Relaxed structures from a DFT study of interstitial O near the interface of amorphous Al2O3 on amorphous InGa3Zn2O8

They can include metastable forms and reference structures, such as a clean host or a free molecule. Learned potentials proposed many of the starting structures, and made any amorphous part.

A periodic cell (Al52Ga30In10O159Zn20), relaxed in r2SCAN:
271
Lattice="11 0 0 0 11 0 0 0 25.3497" pbc="T T T"
Ga 8.331 3.864 0.184
O 0.368 9.906 0.274
In 2.482 3.849 0.42
Zn 3.623 0.66 0.686
O 5.479 7.088 0.767
O 7.49 8.969 0.937
Ga 9.675 9.119 0.937
Zn 7.964 0.773 0.962
Ga 5.473 5.145 1
Ga 3.419 7.266 1.025
O 5.77 3.169 1.202
O 8.962 5.329 1.235
O 3.611 5.387 1.238
O 1.506 7.697 1.206
In 10.971 6.167 1.269
O 8.913 2.669 1.56
O 2.991 2.266 1.686
Zn 10.887 2.843 1.7
O 3.334 10.078 1.721
O 0.369 0.982 1.768
Zn 1.49 9.66 1.907
O 6.418 0.411 2.138
O 9.083 10.528 2.186
O 9.866 7.777 2.334
O 0.713 4.429 2.352
Ga 5.996 2.09 2.644
O 5.966 5.448 2.83
Zn 8.307 6.36 2.788
O 3.902 7.779 2.812
Ga 10.368 0.344 3.219
Zn 8.687 3.618 3.236
O 7.267 7.865 3.337
In 7.295 9.92 3.344
Ga 5.589 7.223 3.377
Ga 2.791 1.982 3.461
Ga 3.845 9.813 3.456
O 0.427 9.788 3.611
O 4.617 2.509 3.887
Zn 4.717 4.545 3.933
O 0.947 6.688 3.886
O 7.257 2.464 3.955
Ga 10.712 8.044 3.969
O 2.853 0.308 4.117
Ga 1.23 4.78 4.093
O 9.997 1.831 4.284
O 8.755 5.164 4.297
Zn 2.785 7.108 4.383
O 5.434 9.736 4.359
O 1.72 2.911 4.585
O 3.065 5.17 4.712
O 8.615 10.64 4.901
O 2.957 8.898 5.066
Ga 8.277 1.477 5.191
O 5.085 7.184 5.196
Zn 1.625 10.327 5.166
Ga 5.466 2.429 5.585
O 5.879 4.24 5.642
O 10.041 7.983 5.648
O 0.498 4.671 5.843
Zn 10.682 2.879 5.873
Ga 4.64 8.846 5.982
O 6.633 1.129 6.126
In 7.809 4.944 6.185
O 8.737 2.827 6.491
In 2.417 3.847 6.547
Zn 4.791 5.822 6.45
Zn 10.732 6.305 6.606
In 9.076 9.545 6.667
O 0.528 10.294 6.688
O 4.021 2.42 6.75
O 4.528 10.438 6.995
O 7.047 9.132 7.198
O 0.941 2.435 7.448
Ga 6.307 10.798 7.411
O 9.164 5.712 7.479
O 1.317 7.047 7.475
O 6.308 5.982 7.673
Zn 1.492 0.565 7.776
O 3.611 5.074 7.773
O 4.202 8.039 7.812
Ga 0.825 8.739 7.763
O 8.799 0.224 8.071
Ga 4.426 1.912 8.464
In 8.025 2.207 8.472
O 10.085 8.857 8.472
O 6.11 1.167 8.709
Zn 2.872 6.703 8.7
Ga 3.844 9.777 8.678
In 6.166 7.805 8.787
O 3.136 0.727 8.909
O 2.001 9.539 8.886
Ga 5.452 4.815 8.971
O 7.123 3.975 9.127
Ga 0.36 2.728 9.216
Zn 8.759 5.122 9.252
O 9.639 3.209 9.521
O 5.487 9.705 9.623
O 0.231 0.86 9.704
O 4.497 3.285 9.678
O 1.612 3.951 9.808
Ga 9.575 10.907 9.764
Ga 9.5 7.902 9.925
O 4.863 6.288 9.979
O 7.778 7.311 9.986
O 10.072 6.223 10.345
Zn 1.888 0.041 10.373
Zn 6.292 0.235 10.569
O 8.204 0.984 10.559
O 2.113 6.939 10.615
Ga 3.073 3.349 10.826
O 9.804 9.468 10.99
In 0.758 5.41 11.16
O 2.995 9.809 11.31
O 2.437 1.757 11.519
In 9.131 2.581 11.65
Zn 7.843 6.306 11.739
Ga 4.439 6.367 11.774
Ga 2.202 8.297 11.894
O 10.986 3.53 11.99
O 3.515 4.68 12.045
O 5.31 1.033 12.05
O 8.223 4.462 12.141
O 6.085 6.902 12.418
Zn 3.671 0.173 12.515
O 10.29 1.081 12.821
Ga 1.069 1.562 12.801
Ga 9.861 9.111 12.847
O 3.5 7.48 12.976
O 8.515 7.836 12.964
O 0.641 8.337 12.993
O 0.634 5.652 13.278
Ga 6.181 1.875 13.394
O 1.966 0.071 13.494
Ga 6.755 8.247 13.536
O 8.027 2.12 13.612
O 5.989 3.688 13.654
Al 0.083 4.059 13.714
Zn 4.108 4.142 13.767
Al 7.83 4.093 13.827
O 6.588 10.045 13.764
O 1.317 2.847 14.058
Al 0.719 7.066 14.271
O 9.728 10.029 14.435
Ga 9.457 0.949 14.582
O 9.553 4.031 14.59
O 7.515 5.612 14.784
Al 3.763 7.513 14.818
O 4.225 5.716 15.01
O 5.53 1.371 15.107
O 5.791 7.626 15.085
O 3.398 9.319 15.078
Al 2.032 10.489 15.132
O 2.112 6.808 15.262
O 10.359 7.293 15.332
Al 6.501 10.856 15.3
O 3.318 3.441 15.5
Al 5.898 5.8 15.617
Al 8.796 6.505 15.723
Al 1.488 2.523 15.833
O 8.092 0.383 15.904
O 10.571 1.912 15.884
Al 2.57 5.143 15.872
Al 9.984 9.009 15.95
O 2.333 0.97 16.031
O 0.715 9.672 16.034
O 0.874 4.295 16.059
O 8.297 8.229 16.078
Al 4.826 2.709 16.158
Al 9.886 3.587 16.386
O 5.865 4.134 16.47
O 5.779 9.823 16.505
Al 6.627 8.229 16.728
Al 4.112 9.385 16.719
O 8.169 2.886 16.941
O 9.051 5.198 16.924
O 4.114 7.671 16.997
O 6.742 6.387 17.17
Al 7.385 4.431 17.358
Al 8.06 1.228 17.469
O 2.707 5.327 17.614
O 2.966 10.218 17.643
O 4.394 1.962 17.655
O 1.635 2.555 17.791
Al 1.213 9.643 17.766
Al 2.77 1.043 17.915
Al 2.959 7.001 18.145
O 10.273 9.135 18.093
O 10.398 3.48 18.213
O 1.492 7.976 18.22
O 6.627 0.64 18.316
Al 1.271 4.361 18.254
O 9.454 0.832 18.486
O 6.938 8.561 18.451
O 0.986 0.222 18.59
Al 0.018 1.822 18.554
O 0.211 5.754 18.57
Al 7.343 6.858 18.922
Al 10.845 7.455 18.939
Al 9.561 5.077 18.953
O 7.604 4.797 19.08
O 9.087 6.887 19.078
Al 5.226 1.583 19.204
Al 9.552 10.262 19.344
Al 6.473 10.091 19.363
O 3.49 0.957 19.668
O 4.829 9.369 19.656
O 3.557 6.832 19.775
O 1.966 4.266 20.032
O 6.047 2.938 20.126
O 6.06 6.467 20.088
O 8.051 10.086 20.22
O 0.561 1.907 20.268
Al 1.088 0.164 20.482
Al 6.235 4.726 20.521
O 5.806 0.487 20.607
Al 5.002 7.85 20.646
O 2.207 9.757 20.586
O 9.873 4.729 20.683
O 0.28 7.526 20.66
Al 3.887 10.495 20.675
Al 3.017 5.511 20.788
O 10.537 10.342 20.774
Al 1.4 3.068 21.227
O 4.454 4.645 21.388
Al 6.648 1.837 21.48
Al 0.124 5.865 21.535
Al 1.821 8.165 21.521
O 6.334 8.592 21.649
O 1.888 6.265 21.912
O 3.676 8.21 21.886
Al 7.696 9.582 21.887
O 8.339 2.356 21.965
O 7.277 4.901 22.033
Al 8.954 4.209 22.134
O 2.777 2.468 22.237
O 1.12 0.395 22.285
O 0.511 4.003 22.397
O 4.027 10.933 22.486
Al 10.727 10.183 22.591
Al 4.205 3.431 22.655
O 9.192 9.074 22.703
O 7.181 0.124 22.828
O 5.699 2.503 22.828
O 9.876 6.091 22.773
Al 2.597 0.843 23.038
O 0.906 8.822 23.04
Al 8.512 1.335 23.439
Al 6.673 5.777 23.456
O 5.12 6.446 23.465
Al 4.266 7.929 23.485
Al 9.318 7.511 23.566
Al 5.478 10.802 23.56
O 10.039 0.496 23.879
O 9.329 3.833 23.931
Al 0.088 4.002 24.068
O 7.656 7.136 24.1
O 5.438 9.145 24.194
O 4.095 3.536 24.419
O 2.184 0.618 24.699
Al 5.741 2.611 24.745
O 2.95 7.978 24.653
O 7.583 2.019 24.8
O 6.674 4.6 24.842
Al 1.146 8.372 24.782
O 5.14 0.909 24.873
O 0.966 5.185 25.015
O 10.327 7.726 25.019
O 0.539 2.621 25.099
Al 6.508 8.075 25.107
Al 0.481 0.763 25.233
O 8.191 9.859 25.259

A periodic cell (Al52Ga30In10O159Zn20, charge +1, net moment 1 μB), relaxed in r2SCAN:
271
Lattice="11 0 0 0 11 0 0 0 25.3497" pbc="T T T"
Al 6.692 8.303 0.023
Ga 8.365 3.844 0.22
O 0.293 9.904 0.237
O 5.379 6.949 0.268
In 2.45 3.853 0.467
Zn 7.634 0.379 0.73
Zn 3.608 0.674 0.695
Ga 9.597 9.11 0.881
Ga 5.451 5.113 0.969
Ga 3.294 7.226 1.028
O 5.755 3.187 1.214
O 8.926 5.399 1.163
O 1.442 7.714 1.211
O 3.599 5.375 1.298
In 10.929 6.17 1.268
O 8.965 2.735 1.584
O 0.333 0.945 1.746
O 2.956 2.252 1.69
Zn 10.911 2.82 1.703
O 3.256 10.089 1.692
O 6.576 8.416 1.88
Zn 1.408 9.737 1.893
O 8.983 10.526 2.12
O 6.296 0.383 2.16
O 0.751 4.421 2.306
O 9.781 7.791 2.294
Ga 6.018 2.095 2.634
O 6.037 5.642 2.71
O 3.902 7.767 2.715
Zn 8.244 6.257 2.798
Ga 10.26 0.347 3.175
Zn 8.77 3.55 3.293
Ga 5.671 7.459 3.324
Ga 3.821 9.814 3.397
In 7.291 9.923 3.359
Ga 2.829 2.005 3.481
O 0.355 9.811 3.589
O 4.631 2.603 3.847
O 0.908 6.688 3.815
Zn 4.803 4.686 3.868
O 7.524 7.779 3.857
Ga 10.659 8.042 3.925
O 7.252 2.461 3.955
O 2.908 0.323 4.126
Ga 1.238 4.783 4.058
O 9.977 1.861 4.25
O 8.804 5.119 4.309
Zn 2.784 7.091 4.267
O 5.419 9.579 4.278
O 1.708 2.905 4.579
O 3.075 5.167 4.637
O 8.643 10.663 4.868
O 2.916 8.881 4.982
O 5.039 7.163 5.116
Zn 1.604 10.335 5.101
Ga 8.278 1.487 5.2
Ga 5.497 2.487 5.529
O 5.918 4.297 5.573
O 10.073 8 5.641
O 0.518 4.693 5.816
Zn 10.697 2.897 5.854
Ga 4.563 8.8 5.947
O 6.611 1.124 6.069
In 7.839 4.964 6.188
Zn 4.814 5.835 6.418
O 8.742 2.835 6.485
In 2.439 3.866 6.506
Zn 10.757 6.32 6.583
In 9.101 9.562 6.65
O 4.062 2.456 6.713
O 0.564 10.305 6.669
O 4.511 10.415 6.93
O 7.079 9.158 7.189
Ga 6.28 10.798 7.347
O 0.956 2.46 7.429
O 9.192 5.738 7.478
O 1.325 7.056 7.483
O 6.326 6 7.645
Zn 1.514 0.595 7.732
O 3.636 5.084 7.743
Ga 0.845 8.755 7.749
O 4.205 8.032 7.769
O 8.855 0.254 8.032
Ga 4.441 1.932 8.426
In 8.035 2.203 8.463
O 10.105 8.889 8.468
Ga 3.849 9.782 8.636
O 6.116 1.157 8.664
Zn 2.886 6.705 8.681
In 6.183 7.822 8.756
O 3.15 0.739 8.867
Ga 5.464 4.829 8.943
O 2.022 9.533 8.889
O 7.134 3.985 9.095
Ga 0.374 2.74 9.198
Zn 8.783 5.119 9.237
O 9.65 3.217 9.508
O 5.474 9.705 9.593
O 0.251 0.877 9.697
O 4.516 3.293 9.655
Ga 9.604 10.906 9.726
O 1.629 3.964 9.791
Ga 9.508 7.91 9.901
O 4.876 6.302 9.953
O 7.783 7.333 9.978
Zn 1.907 0.052 10.344
O 10.072 6.233 10.35
Zn 6.292 0.235 10.531
O 8.215 0.98 10.528
O 2.143 6.947 10.611
Ga 3.094 3.364 10.803
O 9.815 9.475 10.975
In 0.777 5.425 11.129
O 2.996 9.835 11.318
O 2.457 1.782 11.518
In 9.131 2.576 11.624
Zn 7.859 6.309 11.719
Ga 4.448 6.38 11.748
Ga 2.217 8.313 11.882
O 5.332 1.034 12.034
O 10.998 3.526 11.953
O 3.533 4.691 12.03
O 8.243 4.463 12.148
O 6.096 6.895 12.413
Zn 3.673 0.208 12.5
O 10.3 1.114 12.827
Ga 1.08 1.605 12.792
Ga 9.869 9.111 12.819
O 3.512 7.486 12.966
O 8.53 7.829 12.967
O 0.657 8.35 12.99
O 0.629 5.656 13.256
Ga 6.189 1.879 13.382
O 1.969 0.114 13.494
Ga 6.766 8.245 13.521
O 8.036 2.131 13.618
O 5.992 3.69 13.665
Al 0.051 4.069 13.653
Al 7.835 4.093 13.828
Zn 4.114 4.161 13.755
O 6.605 10.041 13.766
O 1.287 2.889 14.079
Al 0.734 7.065 14.25
O 9.734 10.039 14.407
Ga 9.465 0.963 14.572
O 9.569 4.058 14.607
O 7.523 5.604 14.802
Al 3.768 7.516 14.797
O 4.235 5.723 15.017
O 5.541 1.373 15.1
O 5.804 7.631 15.085
O 3.387 9.324 15.067
Al 2.022 10.498 15.115
O 2.118 6.802 15.257
O 10.378 7.291 15.322
Al 6.517 10.863 15.293
O 3.32 3.447 15.5
Al 5.906 5.807 15.622
Al 8.819 6.496 15.707
Al 1.481 2.525 15.843
O 8.108 0.386 15.908
O 10.572 1.92 15.902
Al 2.595 5.149 15.887
Al 9.984 9.01 15.894
O 2.327 0.966 16.038
O 0.707 9.677 16.038
Al 4.837 2.716 16.142
O 8.316 8.22 16.079
O 0.897 4.3 16.176
Al 9.894 3.595 16.4
O 5.868 4.142 16.482
O 5.791 9.836 16.508
Al 6.638 8.236 16.72
Al 4.118 9.402 16.692
O 8.179 2.9 16.955
O 9.071 5.217 16.951
O 4.13 7.693 16.996
O 6.746 6.394 17.187
Al 7.39 4.447 17.363
Al 8.081 1.236 17.468
O 4.403 1.963 17.64
O 2.727 5.352 17.636
O 2.979 10.209 17.655
O 1.636 2.53 17.813
Al 1.216 9.642 17.763
Al 2.779 1.04 17.908
Al 2.987 7.029 18.143
O 10.28 9.116 18.128
O 10.396 3.476 18.241
Al 1.271 4.351 18.209
O 1.493 7.972 18.243
O 6.646 0.663 18.334
O 6.967 8.577 18.447
O 9.46 0.819 18.506
O 0.997 0.203 18.614
Al 0.027 1.813 18.573
O 0.223 5.739 18.67
Al 7.347 6.868 18.927
Al 10.835 7.451 18.886
Al 9.553 5.045 18.992
O 7.605 4.804 19.095
O 9.102 6.882 19.14
Al 5.229 1.615 19.191
Al 6.495 10.106 19.346
Al 9.545 10.248 19.365
O 3.495 0.98 19.662
O 4.88 9.371 19.729
O 3.577 6.873 19.78
O 1.99 4.236 20.012
O 6.067 6.485 20.102
O 6.012 2.97 20.151
O 0.557 1.892 20.294
O 8.041 10.076 20.261
Al 1.113 0.145 20.488
Al 6.229 4.751 20.544
O 5.782 0.509 20.611
O 2.286 9.763 20.63
O 9.824 4.66 20.729
Al 3.019 5.508 20.701
O 0.268 7.52 20.699
Al 5.023 7.856 20.708
Al 3.961 10.567 20.688
O 10.578 10.265 20.769
Al 1.43 3.054 21.223
O 4.416 4.698 21.436
Al 6.604 1.847 21.5
Al 0.044 5.751 21.592
Al 1.924 8.263 21.617
O 1.789 6.352 21.728
O 6.34 8.528 21.768
Al 7.684 9.564 21.936
O 8.289 2.354 21.973
O 3.724 8.123 22.006
O 7.226 4.936 22.078
Al 8.853 4.169 22.161
O 1.127 0.386 22.281
O 2.788 2.457 22.253
O 0.61 4.081 22.399
O 4.042 10.925 22.514
Al 10.721 10.186 22.606
Al 4.188 3.454 22.696
O 9.204 9.056 22.7
O 7.164 0.116 22.847
O 5.677 2.52 22.849
O 9.807 6.091 22.78
O 0.926 8.84 23.043
Al 2.596 0.83 23.054
Al 8.506 1.335 23.452
O 5.043 6.33 23.521
Al 6.704 5.803 23.559
Al 9.268 7.511 23.605
Al 4.342 7.945 23.638
Al 5.477 10.795 23.603
O 10.037 0.5 23.839
O 9.338 3.777 23.91
Al 0.097 3.987 24.066
O 7.634 7.157 24.21
O 5.468 9.176 24.317
O 4.086 3.562 24.455
O 2.167 0.584 24.703
O 2.908 7.952 24.657
O 7.583 1.948 24.842
Al 5.756 2.633 24.759
O 6.699 4.525 24.826
Al 1.106 8.375 24.796
O 5.154 0.923 24.903
O 0.958 5.189 25.002
O 10.348 7.696 24.988
O 0.553 2.606 25.073
Al 0.454 0.756 25.221
O 8.021 9.538 25.33

A periodic cell (Al52Ga30In10O159Zn20, charge +2), relaxed in r2SCAN:
271
Lattice="11 0 0 0 11 0 0 0 25.3497" pbc="T T T"
O 8.03 9.548 0.039
Ga 8.351 3.861 0.218
O 0.302 9.897 0.249
In 2.462 3.843 0.419
O 5.439 7.052 0.483
Zn 3.595 0.661 0.688
Zn 7.674 0.409 0.78
Ga 9.626 9.105 0.903
Ga 5.466 5.049 1.009
Ga 3.294 7.258 1.062
O 5.758 3.124 1.22
O 3.623 5.395 1.203
O 8.914 5.404 1.206
O 1.448 7.713 1.221
In 10.934 6.16 1.253
O 6.322 7.845 1.401
O 8.962 2.748 1.581
O 0.326 0.949 1.747
O 2.959 2.262 1.69
Zn 10.913 2.832 1.71
O 3.273 10.078 1.713
Zn 1.416 9.75 1.898
O 6.32 0.311 2.201
O 8.98 10.505 2.167
O 0.739 4.44 2.338
O 9.831 7.788 2.314
Ga 6.021 2.039 2.651
O 5.981 5.546 2.771
Zn 8.281 6.397 2.802
O 3.936 7.768 2.766
Ga 10.271 0.355 3.186
Zn 8.716 3.628 3.245
Ga 5.679 7.356 3.377
Ga 3.819 9.824 3.432
Ga 2.805 2.006 3.476
In 7.311 9.95 3.514
O 0.368 9.817 3.6
O 7.409 7.89 3.697
O 4.63 2.541 3.869
O 7.267 2.462 3.943
Zn 4.767 4.593 3.898
O 0.958 6.704 3.874
Ga 10.701 8.051 3.95
O 2.86 0.327 4.123
Ga 1.24 4.801 4.085
O 9.995 1.873 4.254
O 8.773 5.176 4.291
Zn 2.817 7.105 4.341
O 5.395 9.67 4.352
O 1.714 2.928 4.596
O 3.091 5.168 4.705
O 8.686 10.695 4.935
O 2.917 8.908 5.027
Zn 1.586 10.35 5.129
Ga 8.299 1.525 5.208
O 5.004 7.189 5.17
Ga 5.476 2.451 5.567
O 5.897 4.267 5.606
O 10.1 8.002 5.662
O 0.511 4.697 5.85
Zn 10.722 2.874 5.85
Ga 4.572 8.856 5.991
O 6.635 1.128 6.089
In 7.83 4.952 6.16
Zn 4.793 5.825 6.411
O 8.755 2.864 6.493
In 2.431 3.856 6.549
Zn 10.759 6.329 6.604
O 4.045 2.45 6.747
In 9.118 9.56 6.688
O 0.55 10.31 6.692
O 4.53 10.452 6.992
O 7.084 9.159 7.204
O 0.955 2.455 7.445
Ga 6.313 10.811 7.394
O 9.167 5.757 7.463
O 1.351 7.051 7.474
O 6.31 6.015 7.619
Zn 1.505 0.583 7.781
O 3.659 5.096 7.765
O 4.213 8.058 7.806
Ga 0.854 8.752 7.757
O 8.841 0.252 8.068
Ga 4.447 1.926 8.458
In 8.047 2.223 8.473
O 10.117 8.857 8.473
O 6.134 1.186 8.689
Zn 2.907 6.736 8.712
Ga 3.858 9.806 8.693
In 6.194 7.838 8.78
O 3.154 0.746 8.911
Ga 5.434 4.835 8.948
O 2.019 9.55 8.891
O 7.132 4.037 9.036
Ga 0.369 2.754 9.217
Zn 8.791 5.158 9.256
O 9.644 3.245 9.511
O 5.508 9.724 9.616
O 0.247 0.889 9.71
O 4.522 3.3 9.674
O 1.641 3.969 9.789
Ga 9.594 10.931 9.766
O 7.811 7.265 9.948
Ga 9.522 7.914 9.928
O 4.879 6.317 9.95
O 10.13 6.241 10.313
Zn 1.901 0.071 10.381
O 8.214 1.014 10.546
Zn 6.307 0.255 10.566
O 2.176 6.956 10.622
Ga 3.092 3.358 10.821
O 9.795 9.486 10.985
In 0.805 5.431 11.15
O 3.016 9.835 11.304
O 2.45 1.78 11.528
In 9.143 2.589 11.65
Zn 7.83 6.318 11.742
Ga 4.42 6.394 11.749
Ga 2.216 8.332 11.898
O 5.323 1.055 12.038
O 0 3.543 11.958
O 3.519 4.7 12.031
O 8.235 4.477 12.134
O 6.074 6.928 12.39
Zn 3.688 0.195 12.518
O 10.301 1.105 12.826
Ga 1.082 1.586 12.81
Ga 9.861 9.118 12.839
O 8.509 7.847 12.948
O 3.5 7.496 12.977
O 0.648 8.35 12.983
O 0.646 5.662 13.266
Ga 6.188 1.893 13.388
O 1.976 0.09 13.488
Ga 6.748 8.263 13.521
O 8.036 2.142 13.611
O 5.994 3.707 13.641
Al 0.068 4.074 13.671
Al 7.835 4.103 13.824
Zn 4.113 4.162 13.758
O 6.588 10.059 13.754
O 1.298 2.88 14.073
Al 0.732 7.074 14.261
O 9.734 10.039 14.426
Ga 9.463 0.96 14.581
O 9.567 4.057 14.592
O 7.521 5.619 14.784
Al 3.764 7.519 14.811
O 4.229 5.725 15.011
O 5.534 1.383 15.097
O 5.795 7.634 15.076
O 3.394 9.326 15.071
Al 2.029 10.494 15.12
O 2.115 6.811 15.267
O 10.367 7.297 15.317
Al 6.506 10.869 15.29
O 3.317 3.448 15.497
Al 5.903 5.807 15.611
Al 8.809 6.505 15.71
Al 1.487 2.527 15.841
O 8.097 0.393 15.898
O 10.573 1.92 15.892
Al 2.589 5.151 15.883
Al 9.986 9.011 15.928
O 2.333 0.968 16.032
O 0.718 9.672 16.033
Al 4.828 2.716 16.15
O 0.891 4.301 16.143
O 8.307 8.227 16.079
Al 9.889 3.593 16.389
O 5.867 4.14 16.462
O 5.788 9.834 16.501
Al 6.631 8.235 16.716
Al 4.119 9.398 16.699
O 8.174 2.897 16.943
O 9.06 5.211 16.936
O 4.127 7.688 17.001
O 6.74 6.392 17.172
Al 7.383 4.44 17.352
Al 8.069 1.236 17.462
O 4.4 1.968 17.65
O 2.724 5.34 17.629
O 2.984 10.217 17.656
O 1.637 2.537 17.805
Al 1.223 9.641 17.76
Al 2.78 1.046 17.912
Al 2.975 7.015 18.145
O 10.275 9.121 18.099
O 10.397 3.48 18.223
Al 1.266 4.353 18.208
O 1.498 7.977 18.239
O 6.635 0.65 18.32
O 6.94 8.565 18.446
O 9.454 0.826 18.489
O 0.988 0.206 18.599
Al 0.021 1.816 18.557
O 0.213 5.753 18.605
Al 7.333 6.857 18.916
Al 10.84 7.464 18.924
Al 9.549 5.06 18.957
O 7.595 4.807 19.08
O 9.089 6.887 19.102
Al 5.233 1.597 19.197
Al 6.482 10.101 19.341
Al 9.553 10.254 19.338
O 3.498 0.967 19.666
O 4.857 9.36 19.709
O 3.564 6.845 19.788
O 1.948 4.263 20.023
O 6.053 2.942 20.134
O 6.063 6.474 20.104
O 8.047 10.072 20.225
O 0.553 1.891 20.276
Al 1.091 0.146 20.477
Al 6.238 4.728 20.53
O 5.804 0.487 20.61
O 2.238 9.749 20.604
O 9.845 4.707 20.688
O 0.28 7.496 20.669
Al 4.988 7.829 20.675
Al 3.908 10.528 20.679
Al 3.024 5.488 20.752
O 10.547 10.296 20.767
Al 1.401 3.054 21.22
O 4.442 4.622 21.378
Al 6.646 1.839 21.48
Al 0.113 5.799 21.543
Al 1.851 8.182 21.55
O 6.347 8.572 21.681
O 1.878 6.279 21.857
O 3.694 8.181 21.947
Al 7.712 9.591 21.897
O 8.325 2.357 21.976
Al 8.919 4.202 22.148
O 7.253 4.902 22.059
O 1.116 0.38 22.276
O 2.768 2.465 22.25
O 0.528 4.023 22.388
O 4.017 10.941 22.49
Al 10.726 10.178 22.593
Al 4.204 3.421 22.669
O 9.199 9.059 22.703
O 7.188 0.111 22.841
O 5.69 2.471 22.844
O 9.859 6.054 22.766
Al 2.579 0.838 23.044
O 0.91 8.814 23.035
O 5.061 6.363 23.42
Al 8.521 1.347 23.454
Al 6.659 5.779 23.498
Al 5.467 10.819 23.539
Al 9.325 7.489 23.551
Al 4.298 7.905 23.558
O 10.041 0.496 23.86
O 9.32 3.793 23.936
Al 0.082 3.99 24.063
O 7.655 7.139 24.089
O 5.477 9.156 24.173
O 4.1 3.51 24.439
O 2.16 0.589 24.701
O 2.936 7.968 24.677
Al 5.75 2.582 24.756
Al 1.119 8.37 24.784
O 5.157 0.872 24.908
O 7.579 1.938 24.85
O 6.673 4.564 24.858
O 0.958 5.183 25.003
O 10.342 7.69 24.991
O 0.551 2.615 25.086
Al 6.781 8.357 25.078
Al 0.444 0.76 25.214
